Relaxed point defects in ZnBe3Te4 (I-42m)

Each is one defect in a periodic cell, named by the atoms that it adds and removes. Nearby atoms may have rearranged, and its site needn't be the most stable one. Unless it was free, the lattice is the bulk crystal's, which may come from another functional.

Zn in place of one Te atom (Be18Te23Zn7, charge -2), relaxed in r2SCAN:
48
Lattice="2.8879 -8.6637 -5.7603 2.8879 8.6637 -5.7603 8.6637 -2.8879 5.7603" pbc="T T T"
Be 5.721 -2.821 -8.689
Te 4.356 -4.387 -7.353
Te 4.393 1.374 -7.265
Te 7.154 -1.408 -7.249
Zn 3.862 -7.747 -5.977
Be 5.441 -6.059 -5.891
Be 5.769 -0.023 -5.805
Zn 2.89 2.865 -5.767
Zn 8.498 -3.026 -5.709
Be 11.58 -0.039 -5.714
Te 13.037 -4.264 -4.352
Te 6.909 -4.661 -4.269
Te 4.395 -1.423 -4.326
Te 10.126 -1.447 -4.266
Te 7.153 1.357 -4.283
Te 4.387 4.421 -4.266
Zn 4.519 -7.04 -3.73
Be 5.786 -8.671 -2.908
Be 8.585 -5.851 -2.873
Be 2.926 -5.739 -2.909
Be 5.711 -2.97 -2.897
Be 11.584 -2.935 -2.915
Be 2.899 -0.068 -2.933
Be 8.661 -0.022 -2.888
Be 5.786 2.888 -2.912
Te 4.258 1.494 -1.586
Te 10.106 -10.032 -1.45
Te 10.001 -4.291 -1.54
Te 7.264 -1.561 -1.536
Te 1.528 -1.471 -1.462
Te 10.024 1.525 -1.49
Te 7.278 4.254 -1.481
Te 7.309 -7.376 -1.436
Te 4.214 -4.23 -1.429
Zn 5.786 -5.787 -0.032
Zn 11.494 -5.844 -0.026
Be 8.645 -2.919 -0.027
Be 2.909 -2.832 0.047
Zn 5.732 -0.018 -0.035
Be 8.712 2.956 0.037
Te 7.256 1.543 1.443
Te 7.28 -4.263 1.51
Te 10.005 -1.535 1.476
Te 10.006 -7.287 1.559
Te 4.309 -1.518 1.555
Be 8.587 0.022 2.831
Be 8.671 -5.745 2.9
Be 5.814 -2.869 2.927
